Relaxed point defects in Nb3S3Se (P21/m)

Each is one defect in a periodic cell, named by the atoms that it adds and removes. Nearby atoms may have rearranged, and its site needn't be the most stable one. Unless it was free, the lattice is the bulk crystal's, which may come from another functional.

One interstitial He atom (HeNb24S24Se8, net moment 0.7 μB), relaxed in r2SCAN+rVV10 with the lattice free:
57
Lattice="-4.9907 0 8.5209 4.6803 6.7693 8.3413 -9.3605 0 -16.6825" pbc="T T T"
S -9.494 0.851 -11.018
Se -6.521 2.544 -10.594
Nb -8.883 2.544 -9.151
He -4.677 2.544 -8.188
S -7.808 0.853 -7.732
S -7.808 4.235 -7.732
Nb -10.243 0.85 -7.301
Se -12.624 0.849 -5.876
S -9.635 2.544 -5.436
S -5.924 2.544 -5.324
S -5.923 5.927 -5.331
Nb -7.693 0.851 -5.111
Nb -7.693 4.236 -5.111
Nb -3.563 2.544 -4.197
Nb -3.565 5.929 -4.199
Nb -10.882 0.85 -3.915
Nb -6.754 2.544 -2.993
Nb -6.753 5.927 -2.996
S -8.524 0.852 -2.776
S -8.524 4.235 -2.776
S -4.81 0.852 -2.673
S -4.81 4.236 -2.673
Se -1.82 2.544 -2.237
Se -1.823 5.93 -2.238
Nb -4.198 2.544 -0.808
Nb -4.202 5.929 -0.809
S -6.628 2.544 -0.377
S -6.636 5.927 -0.378
S -3.126 0.85 0.609
S -3.126 4.238 0.609
Nb -5.56 0.849 1.042
Nb -5.56 4.238 1.042
Se -7.937 0.851 2.474
Se -7.937 4.236 2.474
S -4.952 2.544 2.907
S -4.953 5.929 2.907
S -1.247 2.544 3.007
S -1.243 5.93 3.01
Nb -3.013 0.848 3.229
Nb -3.013 4.239 3.229
Nb 1.109 2.544 4.133
Nb 1.115 5.928 4.143
Nb -6.198 0.85 4.433
Nb -6.198 4.238 4.433
Nb -2.073 2.544 5.344
Nb -2.073 5.93 5.345
S -3.841 0.851 5.565
S -3.841 4.237 5.565
S -0.133 4.236 5.665
Se 2.857 5.926 6.103
Nb 0.479 5.927 7.532
S -1.957 2.544 7.965
S -1.955 5.929 7.963
Nb -0.882 4.238 9.381
Se -3.263 4.238 10.807
S -0.273 5.927 11.248
Nb -1.522 4.237 12.768
